Relaxed point defects in Si3N4 (P63/m)

Each is one defect in a periodic cell, named by the atoms that it adds and removes. Nearby atoms may have rearranged, and its site needn't be the most stable one. Unless it was free, the lattice is the bulk crystal's, which may come from another functional.

One N vacancy (N47Si36, charge -4, atomic moments summing to 0.3 μB), loosely relaxed in r2SCAN:
83
Lattice="3.8028 -6.5866 5.8114 -7.6056 0 5.8114 -3.8028 -6.5866 -5.8114" pbc="T T T"
N -2.798 -8.759 -2.168
N -6.22 -6.384 -2.186
N -2.424 -4.655 -2.125
N -8.99 -6.828 -0.762
N -1.08 -10.95 -0.741
Si -3.592 -9.273 -0.72
N -5.185 -8.552 -0.731
N -1.4 -6.814 -0.708
Si -6.28 -5.393 -0.745
Si -1.597 -5.092 -0.741
N -4.826 -4.419 -0.73
N -1.359 -1.949 -0.728
Si 0.264 -10.62 0.729
N -7.602 -8.782 0.716
N 0.004 -8.765 0.744
N -2.811 -8.739 0.726
Si -6.026 -8.086 0.725
Si -1.359 -7.78 0.728
Si -8.987 -7.68 0.728
N -6.218 -6.364 0.718
N -2.42 -4.63 0.745
Si -4.012 -3.941 0.707
N -3.79 -2.215 0.712
Si -2.208 -1.504 0.719
Si -9.369 -5.012 1.896
N -3.827 -10.986 2.139
Si -2.4 -11.981 2.174
Si -5.41 -11.684 2.188
N -1.073 -10.956 2.198
Si -3.592 -9.279 2.174
N -5.174 -8.536 2.173
N -8.996 -6.828 2.219
N -1.416 -6.799 2.182
Si -6.299 -5.399 2.173
Si 1.396 -5.425 2.183
Si -1.586 -5.083 2.18
N -7.634 -4.356 2.212
N -4.827 -4.429 2.17
N -0.003 -4.386 2.193
Si -7.404 -2.682 2.179
Si 0.222 -2.666 2.181
N -1.372 -1.965 2.175
N -6.243 -11.276 3.577
Si -0.173 -10.545 3.579
N -7.581 -8.798 3.648
N 0.019 -8.792 3.643
N -2.785 -8.747 3.617
Si -6.014 -8.092 3.635
Si 1.595 -8.092 3.625
Si -8.967 -7.754 3.637
Si -1.364 -7.768 3.618
N -6.213 -6.364 3.624
N 1.372 -6.373 3.638
N -2.437 -4.641 3.63
Si -4.019 -3.925 3.618
N -6.573 -2.191 3.629
N -3.792 -2.219 3.597
Si -2.218 -1.508 3.628
Si -5.177 -1.156 3.632
Si -7.771 -10.536 3.698
N -3.826 -10.942 5.032
Si -3.601 -9.266 5.071
N -5.119 -8.438 5.067
N -1.408 -6.812 5.074
Si -6.232 -5.435 5.091
Si 1.403 -5.393 5.088
Si -1.603 -5.089 5.085
N -7.606 -4.39 5.117
N -4.823 -4.41 5.079
N -0.032 -4.397 5.088
Si -7.385 -2.676 5.083
Si -5.56 -11.598 5.361
N -2.776 -8.767 6.53
Si -6.022 -8.15 6.539
Si -1.374 -7.765 6.526
N -6.191 -6.372 6.542
N 1.388 -6.379 6.533
N -2.449 -4.653 6.519
N -6.582 -2.178 6.539
Si -4.015 -3.906 6.55
N -5.118 -8.441 8.007
N -1.387 -6.825 7.965
N -4.827 -4.391 7.995

One Si vacancy (N48Si35, charge -4), loosely relaxed in r2SCAN:
83
Lattice="3.8028 -6.5866 5.8114 -7.6056 0 5.8114 -3.8028 -6.5866 -5.8114" pbc="T T T"
N -2.811 -8.727 -2.187
N -6.243 -6.429 -2.169
N -2.406 -4.594 -2.189
N -1.207 -10.901 -0.875
Si -6.195 -5.428 -0.755
Si -3.552 -9.308 -0.717
N -5.176 -8.589 -0.734
N -8.993 -6.813 -0.747
N -1.457 -6.778 -0.731
Si -1.598 -5.068 -0.747
N -4.771 -4.449 -0.695
N -1.368 -1.969 -0.729
N -7.597 -8.774 0.7
N -2.824 -8.717 0.725
N 0.023 -8.638 0.747
Si -5.993 -8.113 0.725
Si -1.337 -7.783 0.73
Si -8.977 -7.714 0.729
N -6.178 -6.385 0.726
N -2.391 -4.593 0.736
Si -3.989 -3.928 0.721
N -3.799 -2.205 0.739
Si -2.214 -1.497 0.719
Si -9.219 -5.055 2.119
Si -2.398 -11.99 2.185
Si -5.428 -11.661 2.195
N -3.853 -11.005 2.154
Si -3.563 -9.304 2.168
N -5.172 -8.572 2.182
N -8.985 -6.805 2.198
N -1.468 -6.781 2.197
Si -6.217 -5.438 2.182
Si -1.572 -5.076 2.186
N -7.572 -4.399 2.227
N -4.797 -4.432 2.175
N 0.02 -4.391 2.188
Si -7.4 -2.692 2.182
Si 0.218 -2.672 2.182
N -1.378 -1.986 2.169
N -1.183 -10.942 2.334
N -6.24 -11.218 3.642
Si -0.232 -10.521 3.564
N -7.594 -8.768 3.605
N -2.806 -8.743 3.633
Si -6.008 -8.123 3.645
Si 1.573 -8.119 3.613
Si -1.382 -7.762 3.619
Si -8.978 -7.745 3.647
N -6.162 -6.383 3.64
N 1.366 -6.412 3.61
N -2.428 -4.617 3.636
Si -4.007 -3.918 3.621
N -6.573 -2.189 3.635
N -3.801 -2.215 3.603
Si -2.209 -1.533 3.634
Si -5.174 -1.16 3.629
Si -7.842 -10.495 3.713
N -0.004 -8.789 3.688
N -3.766 -10.984 5.034
Si -5.411 -11.642 5.139
Si -3.596 -9.276 5.077
N -5.15 -8.539 5.084
N -1.443 -6.81 5.086
Si -6.199 -5.431 5.098
Si 1.411 -5.402 5.069
Si -1.606 -5.085 5.094
N -7.595 -4.395 5.1
N -4.818 -4.378 5.066
N -0.045 -4.419 5.09
Si -7.393 -2.677 5.085
N -6.125 -11.227 6.534
N -2.773 -8.79 6.54
Si -6.06 -8.129 6.542
Si -1.383 -7.759 6.532
N 1.38 -6.387 6.531
N -6.072 -6.336 6.54
N -2.46 -4.648 6.534
Si -4.016 -3.901 6.538
N -6.581 -2.168 6.536
N -5.144 -8.536 8
N -1.439 -6.81 7.982
Si -6.17 -5.421 8.003
N -4.801 -4.37 7.975

One Si vacancy (N48Si35, charge -3, atomic moments summing to 0.7 μB), loosely relaxed in r2SCAN:
83
Lattice="3.8028 -6.5866 5.8114 -7.6056 0 5.8114 -3.8028 -6.5866 -5.8114" pbc="T T T"
N -2.811 -8.728 -2.19
N -6.229 -6.419 -2.177
N -2.41 -4.596 -2.185
N -1.187 -10.882 -0.862
Si -6.195 -5.43 -0.753
Si -3.57 -9.309 -0.733
N -5.18 -8.588 -0.735
N -9.007 -6.795 -0.737
N -1.441 -6.788 -0.734
Si -1.599 -5.066 -0.745
N -4.778 -4.438 -0.695
N -1.363 -1.974 -0.72
N -7.603 -8.777 0.704
N -2.836 -8.736 0.721
N 0.029 -8.592 0.744
Si -6 -8.115 0.72
Si -1.42 -7.764 0.723
Si -8.982 -7.718 0.726
N -6.181 -6.387 0.723
N -2.399 -4.606 0.734
Si -3.993 -3.923 0.726
N -3.795 -2.202 0.74
Si -2.211 -1.493 0.724
Si -9.223 -5.038 2.122
Si -2.384 -11.979 2.181
Si -5.423 -11.661 2.195
N -3.845 -11.007 2.156
Si -3.573 -9.309 2.177
N -5.172 -8.575 2.174
N -9 -6.789 2.185
N -1.443 -6.795 2.188
Si -6.217 -5.441 2.179
Si 1.421 -5.431 2.198
Si -1.577 -5.076 2.184
N -7.574 -4.401 2.225
N -4.801 -4.431 2.179
N 0.016 -4.399 2.184
Si -7.38 -2.698 2.188
Si 0.213 -2.676 2.18
N -1.381 -1.99 2.171
N -1.166 -10.913 2.316
N -6.24 -11.205 3.638
Si -0.232 -10.516 3.576
N -7.598 -8.768 3.607
N -2.802 -8.738 3.63
Si -6.008 -8.125 3.628
Si 1.586 -8.114 3.634
Si -1.375 -7.763 3.63
Si -8.985 -7.744 3.626
N -6.17 -6.39 3.636
N 1.379 -6.406 3.623
N -2.431 -4.63 3.634
Si -4.01 -3.923 3.627
N -6.569 -2.191 3.643
N -3.804 -2.214 3.619
Si -2.211 -1.53 3.632
Si -5.175 -1.155 3.639
Si -7.845 -10.5 3.694
N 0.008 -8.784 3.67
N -3.768 -10.985 5.04
Si -5.414 -11.625 5.134
Si -3.578 -9.282 5.075
N -5.144 -8.551 5.07
N -1.436 -6.81 5.089
Si -6.211 -5.445 5.091
Si 1.422 -5.39 5.079
Si -1.605 -5.086 5.095
N -7.596 -4.404 5.104
N -4.821 -4.407 5.074
N -0.041 -4.419 5.087
Si -7.389 -2.683 5.09
N -6.143 -11.167 6.533
N -2.771 -8.787 6.541
Si -5.974 -8.157 6.542
Si -1.379 -7.755 6.54
N -6.14 -6.386 6.542
N 1.395 -6.378 6.533
N -2.454 -4.643 6.535
Si -4.015 -3.907 6.535
N -6.579 -2.177 6.539
N -5.134 -8.545 8.015
N -1.438 -6.808 7.99
N -4.807 -4.397 7.963

One interstitial N atom (N49Si36, charge +1), loosely relaxed in r2SCAN:
85
Lattice="3.8028 -6.5866 5.8114 -7.6056 0 5.8114 -3.8028 -6.5866 -5.8114" pbc="T T T"
N -2.807 -8.77 -2.186
Si -1.424 -7.731 -2.164
N -2.389 -4.561 -2.19
Si -4.017 -4.006 -2.167
N -6.314 -6.44 -2.138
Si -3.65 -9.26 -0.755
N -1.555 -6.74 -0.756
N -1.397 -1.975 -0.754
N -1.009 -11.071 -0.668
N -5.235 -8.585 -0.74
N -9.023 -6.812 -0.734
Si -6.238 -5.472 -0.715
Si -1.596 -5.024 -0.728
N -4.817 -4.466 -0.719
N 0.125 -8.249 0.578
N -2.894 -8.699 0.682
Si -6.033 -8.116 0.727
Si -9 -7.743 0.728
Si -1.538 -7.631 0.721
N -6.202 -6.397 0.741
N -2.418 -4.579 0.731
Si -4.022 -3.93 0.726
N -3.826 -2.216 0.674
Si -2.237 -1.548 0.706
Si -0.22 -10.898 0.845
N -7.622 -8.778 0.75
N -0.416 -9.194 1.243
Si -2.506 -12.119 2.213
Si -5.416 -11.663 2.176
N -3.817 -10.994 2.167
Si -3.622 -9.277 2.152
N -5.211 -8.578 2.186
N -9.012 -6.805 2.192
N -1.477 -6.759 2.192
Si -6.213 -5.442 2.181
Si 1.406 -5.373 2.207
Si -9.156 -5.085 2.201
Si -1.597 -5.03 2.189
N -7.588 -4.397 2.179
N -4.817 -4.429 2.176
N 0 -4.381 2.177
Si -7.375 -2.69 2.168
Si 0.189 -2.661 2.17
N -1.402 -1.974 2.167
N -0.984 -11.343 2.283
N -0.023 -8.833 3.527
N -6.225 -11.197 3.648
N -2.764 -8.82 3.588
Si -6.015 -8.089 3.634
Si 1.592 -8.113 3.599
Si -1.414 -7.754 3.602
N -6.199 -6.368 3.648
N 1.386 -6.389 3.62
N -2.433 -4.597 3.638
Si -4.018 -3.91 3.624
N -6.602 -2.174 3.623
N -3.836 -2.211 3.594
Si -2.254 -1.554 3.625
Si -5.197 -1.162 3.62
Si -7.803 -10.492 3.691
N -7.619 -8.766 3.757
N -5.083 -8.511 5.036
Si -5.37 -11.684 5.073
N -3.796 -10.994 5.089
Si -3.543 -9.297 5.055
N -1.428 -6.81 5.058
Si 1.33 -5.459 5.093
Si -6.203 -5.368 5.069
Si -1.614 -5.076 5.082
N -7.605 -4.377 5.091
N -4.817 -4.36 5.08
N -0.021 -4.396 5.082
Si -7.405 -2.659 5.077
N -6.186 -11.259 6.543
N -2.776 -8.783 6.523
Si -5.735 -7.914 6.472
Si -1.389 -7.746 6.52
N 1.335 -6.42 6.53
N -6.028 -6.251 6.543
N -2.451 -4.633 6.539
N -6.611 -2.157 6.533
Si -4.018 -3.901 6.556
N -5.158 -8.532 7.951
N -1.431 -6.8 7.977
N -4.81 -4.354 8.046

One interstitial N atom (N49Si36, charge +3), loosely relaxed in r2SCAN:
85
Lattice="3.8028 -6.5866 5.8114 -7.6056 0 5.8114 -3.8028 -6.5866 -5.8114" pbc="T T T"
N -2.789 -8.778 -2.159
N -6.238 -6.41 -2.16
N -2.393 -4.554 -2.205
N -1.021 -11.148 -0.756
Si -3.675 -9.282 -0.765
Si -1.573 -4.974 -0.752
N -5.227 -8.575 -0.737
N -8.989 -6.806 -0.728
N -1.505 -6.731 -0.738
Si -6.2 -5.459 -0.721
N -4.81 -4.414 -0.743
N -1.369 -1.962 -0.745
Si -0.273 -11.321 0.729
N -2.981 -8.677 0.722
Si -6.025 -8.114 0.734
Si -8.974 -7.74 0.735
Si -2.072 -7.292 0.728
N -6.16 -6.393 0.731
N -2.439 -4.65 0.725
Si -4.025 -3.908 0.719
N -3.79 -2.199 0.685
Si -2.201 -1.537 0.715
N -0.452 -9.049 0.769
N -7.607 -8.776 0.759
Si -2.516 -12.071 2.216
Si -5.424 -11.667 2.171
N -1.012 -11.166 2.218
N -3.83 -10.984 2.167
Si -3.662 -9.284 2.212
N -5.222 -8.566 2.213
N -8.994 -6.815 2.213
N -1.503 -6.734 2.193
Si -6.199 -5.448 2.174
Si 1.402 -5.358 2.208
Si -9.143 -5.101 2.208
Si -1.583 -4.976 2.211
N -7.582 -4.405 2.168
N -4.823 -4.405 2.171
N 0.011 -4.362 2.175
Si -7.295 -2.718 2.205
Si 0.216 -2.642 2.176
N -1.377 -1.974 2.171
N 0.014 -8.791 3.509
N -6.204 -11.194 3.648
Si -0.196 -10.508 3.621
N -2.725 -8.828 3.59
Si 1.605 -8.1 3.615
Si -1.372 -7.754 3.609
N 1.34 -6.391 3.595
N -2.43 -4.579 3.645
Si -4.015 -3.889 3.621
N -6.535 -2.194 3.649
N -3.802 -2.195 3.593
Si -2.23 -1.537 3.622
Si -5.158 -1.155 3.629
Si -7.78 -10.498 3.659
Si -6.017 -8.074 3.656
Si -9.001 -7.761 3.659
N -6.209 -6.36 3.651
N -7.601 -8.778 3.79
N -5.023 -8.469 5.045
Si -5.341 -11.69 5.059
N -3.777 -10.994 5.096
Si -3.493 -9.31 5.06
N -1.4 -6.804 5.061
Si 1.284 -5.478 5.054
Si -6.199 -5.351 5.054
Si -1.632 -5.08 5.089
N -7.592 -4.356 5.096
N -4.807 -4.363 5.077
N -0.033 -4.399 5.096
Si -7.372 -2.637 5.089
N -6.217 -11.317 6.54
N -2.763 -8.756 6.534
N -7.063 -8.55 6.527
Si -5.399 -7.792 6.533
Si -1.356 -7.734 6.529
N 1.439 -6.381 6.536
N -6.059 -6.259 6.537
N -2.455 -4.638 6.541
Si -4.015 -3.893 6.546
N -6.591 -2.137 6.546
N -5.031 -8.475 8.021
N -1.392 -6.792 7.983
N -4.803 -4.362 8.029

One interstitial N atom (N49Si36, charge -1), loosely relaxed in r2SCAN:
85
Lattice="3.8028 -6.5866 5.8114 -7.6056 0 5.8114 -3.8028 -6.5866 -5.8114" pbc="T T T"
N -2.75 -8.763 -2.196
N -6.182 -6.38 -2.193
N -2.42 -4.594 -2.208
N -8.997 -6.782 -0.755
Si -1.521 -5.045 -0.786
N -1.012 -10.996 -0.744
Si -3.574 -9.262 -0.747
N -5.164 -8.561 -0.746
Si -6.206 -5.427 -0.744
N -4.808 -4.399 -0.746
N -1.373 -1.898 -0.743
N -1.802 -6.863 -0.55
Si -0.202 -10.5 0.709
N -7.608 -8.781 0.69
N -0.021 -8.772 0.722
Si -6.013 -8.12 0.705
Si -8.983 -7.728 0.699
N -6.162 -6.386 0.695
N -2.387 -4.558 0.706
Si -3.974 -3.89 0.698
N -3.797 -2.17 0.697
Si -2.207 -1.498 0.714
N -2.807 -8.84 0.762
Si -1.443 -7.806 0.832
N -9.055 -6.791 2.112
Si -6.158 -5.423 2.139
N -4.803 -4.355 2.134
Si -2.417 -12.017 2.171
Si -5.411 -11.659 2.164
N -3.815 -11.005 2.197
N -1.015 -10.993 2.164
Si -3.622 -9.299 2.197
N -5.194 -8.604 2.155
N -1.44 -6.787 2.221
Si 1.382 -5.417 2.158
Si -9.174 -5.08 2.171
Si -1.594 -5.045 2.164
N -7.573 -4.403 2.184
N 0.002 -4.378 2.187
Si -7.396 -2.677 2.183
Si 0.229 -2.658 2.171
N -1.366 -1.955 2.163
N -5.952 -6.371 3.542
N -6.236 -11.215 3.62
Si -7.814 -10.49 3.606
Si -0.197 -10.492 3.614
N -7.592 -8.791 3.602
N -2.8 -8.77 3.638
N -0.009 -8.77 3.622
Si -6.001 -8.097 3.606
Si 1.584 -8.085 3.618
Si -8.931 -7.679 3.626
N 1.403 -6.365 3.615
N -2.435 -4.603 3.624
Si -4.037 -3.919 3.633
N -3.799 -2.192 3.615
N -6.593 -2.125 3.616
Si -2.204 -1.523 3.617
Si -5.171 -1.145 3.612
Si -1.4 -7.739 3.657
N -8.07 -6.418 4.487
Si -6.384 -5.484 5.032
Si -5.39 -11.65 5.071
N -3.794 -10.979 5.084
Si -3.607 -9.26 5.093
N -5.197 -8.572 5.082
N -1.426 -6.785 5.092
Si 1.382 -5.423 5.07
Si -1.601 -5.057 5.073
N -4.872 -4.419 5.064
N -0.004 -4.392 5.077
Si -7.387 -2.579 5.091
N -7.589 -4.237 5.155
N -6.216 -11.184 6.523
N -2.792 -8.756 6.536
Si -6.028 -8.092 6.531
Si -1.387 -7.74 6.533
N -6.191 -6.377 6.545
N 1.41 -6.363 6.528
N -2.443 -4.614 6.524
Si -4.047 -3.919 6.495
N -6.59 -2.114 6.537
N -5.187 -8.564 7.983
N -1.405 -6.79 7.973
N -4.824 -4.403 7.972

One interstitial N atom (N49Si36, charge -3), loosely relaxed in r2SCAN:
85
Lattice="3.8028 -6.5866 5.8114 -7.6056 0 5.8114 -3.8028 -6.5866 -5.8114" pbc="T T T"
N -2.818 -8.743 -2.168
N -2.461 -4.619 -2.183
N -6.061 -6.395 -2.128
N -9.125 -6.806 -0.752
N -1.036 -10.96 -0.745
Si -3.619 -9.25 -0.713
N -5.221 -8.586 -0.708
N -1.431 -6.789 -0.733
Si -6.217 -5.437 -0.731
Si -1.647 -5.068 -0.716
N -4.823 -4.419 -0.725
N -1.398 -2.019 -0.725
N -7.648 -8.778 0.725
N -0.023 -8.786 0.728
N -2.817 -8.667 0.704
Si -6.061 -8.083 0.728
Si -9.049 -7.741 0.692
Si -1.378 -7.719 0.733
N -6.234 -6.362 0.737
N -2.476 -4.608 0.739
Si -4.075 -3.854 0.733
Si -2.249 -1.521 0.719
Si -0.266 -10.522 0.758
N -3.85 -2.154 0.754
N -3.801 -10.792 2.149
Si -2.706 -12.145 2.18
Si -5.324 -11.61 2.187
N -1.102 -11.015 2.175
Si -3.602 -9.138 2.166
N -5.206 -8.477 2.179
N -9.046 -6.775 2.16
N -1.419 -6.777 2.201
Si -6.278 -5.376 2.186
Si 1.364 -5.444 2.189
Si -9.181 -5.013 2.172
Si -1.633 -5.049 2.196
N -4.822 -4.438 2.192
N -0.022 -4.397 2.214
N -7.621 -4.332 2.18
Si 0.168 -2.675 2.204
N -1.419 -1.999 2.187
Si -5.307 -1.083 3.481
N -6.244 -11.178 3.616
Si -7.821 -10.486 3.625
Si -0.271 -10.525 3.601
N -7.628 -8.762 3.62
N -0.032 -8.787 3.64
N -2.822 -8.692 3.62
Si -6.036 -8.076 3.639
Si 1.577 -8.143 3.63
Si -9.016 -7.722 3.616
N -6.236 -6.359 3.644
N 1.406 -6.398 3.632
Si -4.071 -3.868 3.649
N -3.856 -2.166 3.631
Si -2.26 -1.523 3.642
Si -1.4 -7.723 3.69
N -2.454 -4.585 3.654
N -6.472 -2.461 3.792
N -3.843 -11.044 4.996
Si -3.602 -9.33 5.044
Si -5.438 -11.681 5.069
N -5.191 -8.565 5.079
N -1.453 -6.769 5.132
Si -6.251 -5.439 5.109
Si 1.397 -5.435 5.081
Si -1.606 -5.057 5.105
N -4.818 -4.462 5.118
N 0.003 -4.387 5.091
Si -7.413 -2.745 5.123
N -7.657 -4.45 5.18
N -2.675 -9.032 6.382
N -6.26 -11.192 6.53
N 1.532 -6.386 6.481
Si -6.018 -8.14 6.554
N -6.214 -6.405 6.554
N -2.422 -4.584 6.562
Si -4.018 -3.921 6.551
N -6.629 -2.197 6.582
Si -1.502 -7.661 6.703
Si -3.461 -9.02 7.994
N -5.211 -8.603 7.996
N -2.678 -7.365 7.999
N -0.582 -6.482 8.016
N -4.851 -4.4 7.997

One interstitial N atom (N49Si36, charge +2, atomic moments summing to 0.7 μB), loosely relaxed in r2SCAN:
85
Lattice="3.8028 -6.5866 5.8114 -7.6056 0 5.8114 -3.8028 -6.5866 -5.8114" pbc="T T T"
N -2.796 -8.766 -2.174
N -2.401 -4.549 -2.207
Si -4.029 -3.989 -2.178
N -6.308 -6.443 -2.131
N -1.541 -6.693 -0.783
N -1.406 -1.97 -0.753
N -1.013 -11.131 -0.699
Si -3.626 -9.273 -0.743
N -5.2 -8.574 -0.717
N -9.003 -6.822 -0.738
Si -6.236 -5.47 -0.712
Si -1.596 -4.964 -0.744
N -4.821 -4.458 -0.728
N 0.05 -8.307 0.564
N -2.806 -8.744 0.716
Si -6.024 -8.113 0.738
Si -8.986 -7.745 0.727
Si -1.665 -7.489 0.683
N -6.2 -6.395 0.744
N -2.424 -4.575 0.728
Si -4.034 -3.923 0.723
N -3.83 -2.213 0.679
Si -2.24 -1.554 0.715
Si -0.24 -11.093 0.8
N -7.61 -8.781 0.76
N -0.18 -9.343 1.117
Si -2.529 -12.128 2.222
Si -5.419 -11.666 2.174
N -3.821 -10.991 2.175
Si -3.618 -9.284 2.181
N -5.196 -8.565 2.199
N -8.995 -6.808 2.196
N -1.469 -6.743 2.182
Si -6.215 -5.438 2.18
Si 1.391 -5.359 2.217
Si -9.149 -5.092 2.204
Si -1.595 -4.992 2.192
N -7.593 -4.39 2.176
N -4.821 -4.424 2.176
N -0.001 -4.36 2.183
Si -7.377 -2.684 2.175
Si 0.195 -2.642 2.173
N -1.399 -1.97 2.175
N -1.013 -11.325 2.272
N -0.039 -8.825 3.52
N -6.223 -11.203 3.646
N -2.777 -8.799 3.609
Si -6.016 -8.079 3.643
Si 1.573 -8.116 3.604
Si -9.019 -7.735 3.638
Si -1.414 -7.747 3.615
N -6.209 -6.362 3.65
N 1.354 -6.396 3.612
N -2.436 -4.596 3.64
Si -4.022 -3.909 3.625
N -6.601 -2.162 3.622
N -3.822 -2.214 3.607
Si -2.24 -1.556 3.642
Si -5.183 -1.166 3.616
Si -7.8 -10.509 3.681
N -7.618 -8.774 3.785
Si -5.355 -11.702 5.056
N -3.797 -10.991 5.094
Si -3.556 -9.294 5.073
N -5.115 -8.512 5.067
N -1.423 -6.802 5.061
Si 1.299 -5.482 5.084
Si -6.213 -5.352 5.061
Si -1.62 -5.072 5.086
N -7.603 -4.351 5.085
N -4.818 -4.363 5.084
N -0.023 -4.396 5.093
Si -7.404 -2.633 5.077
N -6.195 -11.339 6.534
N -2.788 -8.768 6.53
Si -5.711 -7.863 6.496
Si -1.389 -7.743 6.524
N 1.341 -6.422 6.534
N -6.087 -6.236 6.545
N -2.453 -4.635 6.541
N -6.609 -2.139 6.535
Si -4.017 -3.9 6.555
N -5.169 -8.522 7.954
N -1.419 -6.799 7.977
N -4.812 -4.36 8.041

One interstitial N atom (N49Si36, charge -2, atomic moments summing to 0.7 μB), loosely relaxed in r2SCAN:
85
Lattice="3.8028 -6.5866 5.8114 -7.6056 0 5.8114 -3.8028 -6.5866 -5.8114" pbc="T T T"
N -2.723 -8.831 -2.202
N -6.168 -6.38 -2.187
N -2.391 -4.569 -2.203
Si -1.508 -5.147 -0.777
N -1.011 -10.998 -0.746
Si -3.56 -9.274 -0.745
N -5.155 -8.571 -0.744
N -8.996 -6.774 -0.734
Si -6.195 -5.421 -0.742
N -4.797 -4.394 -0.746
N -1.365 -1.876 -0.741
N -2.233 -6.898 -0.58
Si -0.219 -10.464 0.706
N -7.601 -8.774 0.696
N -0.06 -8.73 0.696
Si -6.002 -8.123 0.704
Si -1.539 -7.757 0.737
Si -8.977 -7.717 0.74
N -6.149 -6.386 0.692
N -2.368 -4.547 0.708
Si -3.951 -3.891 0.693
N -3.787 -2.166 0.694
Si -2.195 -1.497 0.718
N -2.777 -8.959 0.782
Si -6.139 -5.419 2.136
N -4.796 -4.335 2.126
Si -2.408 -12.019 2.175
Si -5.42 -11.668 2.168
N -3.821 -11.033 2.221
N -1.005 -10.996 2.171
Si -3.62 -9.331 2.2
N -5.188 -8.622 2.15
N -9.052 -6.774 2.157
N -1.471 -6.789 2.184
Si 1.399 -5.419 2.151
Si -9.17 -5.061 2.178
Si -1.592 -5.047 2.155
N -7.557 -4.398 2.175
N 0.007 -4.396 2.18
Si -7.397 -2.67 2.184
Si 0.247 -2.677 2.176
N -1.351 -1.955 2.17
N -5.867 -6.373 3.52
N -6.244 -11.213 3.621
Si -7.823 -10.463 3.605
Si -0.172 -10.498 3.615
N -7.598 -8.772 3.599
N -2.803 -8.781 3.636
N -0.007 -8.768 3.611
Si -6.004 -8.094 3.599
Si 1.589 -8.089 3.616
Si -1.405 -7.746 3.623
N 1.408 -6.367 3.609
N -2.432 -4.601 3.62
Si -4.033 -3.913 3.631
N -3.79 -2.184 3.618
N -6.593 -2.109 3.616
Si -2.191 -1.523 3.622
Si -5.166 -1.14 3.625
Si -8.951 -7.617 3.738
N -7.954 -6.397 4.552
Si -6.401 -5.491 5.014
Si -5.396 -11.639 5.077
N -3.791 -10.977 5.087
Si -3.611 -9.255 5.094
N -5.204 -8.581 5.078
N -1.429 -6.796 5.074
Si 1.385 -5.425 5.066
Si -1.603 -5.067 5.068
N -4.871 -4.401 5.056
N -0.01 -4.412 5.074
Si -7.386 -2.577 5.094
N -7.59 -4.22 5.152
N -6.22 -11.157 6.528
N -2.793 -8.75 6.535
Si -6.048 -8.08 6.521
Si -1.383 -7.744 6.525
N -6.122 -6.367 6.545
N 1.414 -6.361 6.532
N -2.446 -4.625 6.521
Si -4.049 -3.914 6.489
N -6.584 -2.106 6.544
N -5.197 -8.572 7.974
N -1.407 -6.797 7.973
N -4.818 -4.392 7.97

One interstitial Si atom (N48Si37, charge +4), loosely relaxed in r2SCAN:
85
Lattice="3.8028 -6.5866 5.8114 -7.6056 0 5.8114 -3.8028 -6.5866 -5.8114" pbc="T T T"
N -2.743 -8.801 -2.182
N -6.249 -6.402 -2.181
N -2.415 -4.56 -2.181
N -1.011 -10.971 -0.691
Si -3.577 -9.266 -0.73
N -5.174 -8.583 -0.728
N -8.995 -6.813 -0.689
N -1.396 -6.778 -0.726
Si -6.235 -5.446 -0.731
Si -1.596 -5.052 -0.729
N -4.842 -4.408 -0.728
N -1.402 -1.984 -0.692
N -2.763 -8.77 0.72
Si -6.009 -8.125 0.723
Si -1.371 -7.731 0.723
N -6.211 -6.4 0.718
N -2.432 -4.596 0.721
Si -4.029 -3.91 0.722
Si -0.199 -10.48 0.764
N -7.611 -8.817 0.756
N 0.03 -8.772 0.754
Si -8.976 -7.762 0.764
N -3.828 -2.177 0.754
Si -2.233 -1.524 0.762
Si -5.369 -11.597 2.121
Si 1.313 -5.444 2.118
Si -7.352 -2.729 2.121
Si -2.402 -12.028 2.197
N -3.799 -10.99 2.19
N -1.02 -11 2.191
Si -3.578 -9.256 2.161
N -5.189 -8.615 2.174
N -9.016 -6.792 2.192
N -1.355 -6.775 2.174
Si -6.224 -5.45 2.159
Si -9.213 -5.081 2.197
Si -1.606 -5.06 2.163
N -7.614 -4.391 2.189
N -4.862 -4.375 2.174
N 0.007 -4.386 2.19
Si 0.206 -2.656 2.196
N -1.375 -1.976 2.19
N -6.394 -11.478 3.628
Si -0.225 -10.509 3.643
N -7.597 -8.784 3.614
N -2.783 -8.765 3.613
N -0.006 -8.775 3.614
Si -5.998 -8.095 3.607
Si -8.988 -7.726 3.644
Si -1.402 -7.736 3.608
N -6.196 -6.385 3.61
N 1.74 -6.388 3.628
N -2.428 -4.615 3.614
Si -4.01 -3.933 3.608
N -3.812 -2.204 3.615
N -6.745 -1.901 3.629
Si -2.198 -1.532 3.642
Si -7.855 -10.445 3.684
Si 1.564 -8.175 3.684
Si -5.122 -1.146 3.684
N -3.832 -10.992 5.049
Si -3.603 -9.283 5.042
Si -6.235 -5.416 5.039
Si -1.568 -5.068 5.042
N -7.599 -4.363 5.049
N 0.027 -4.414 5.048
Si -5.387 -11.695 5.141
N -5.185 -8.577 5.061
N -1.391 -6.791 5.062
Si 1.415 -5.406 5.144
N -4.832 -4.4 5.062
Si -7.433 -2.664 5.143
N -2.788 -8.794 6.495
Si -6.021 -8.067 6.473
Si -1.413 -7.77 6.474
N -6.218 -6.364 6.493
N -2.399 -4.609 6.495
Si -3.973 -3.929 6.473
N -6.222 -11.186 6.554
N 1.393 -6.387 6.554
N -6.576 -2.192 6.554
N -5.014 -8.283 7.989
N -1.723 -6.792 7.987
N -4.663 -4.695 7.989
Si -3.827 -6.585 8.707
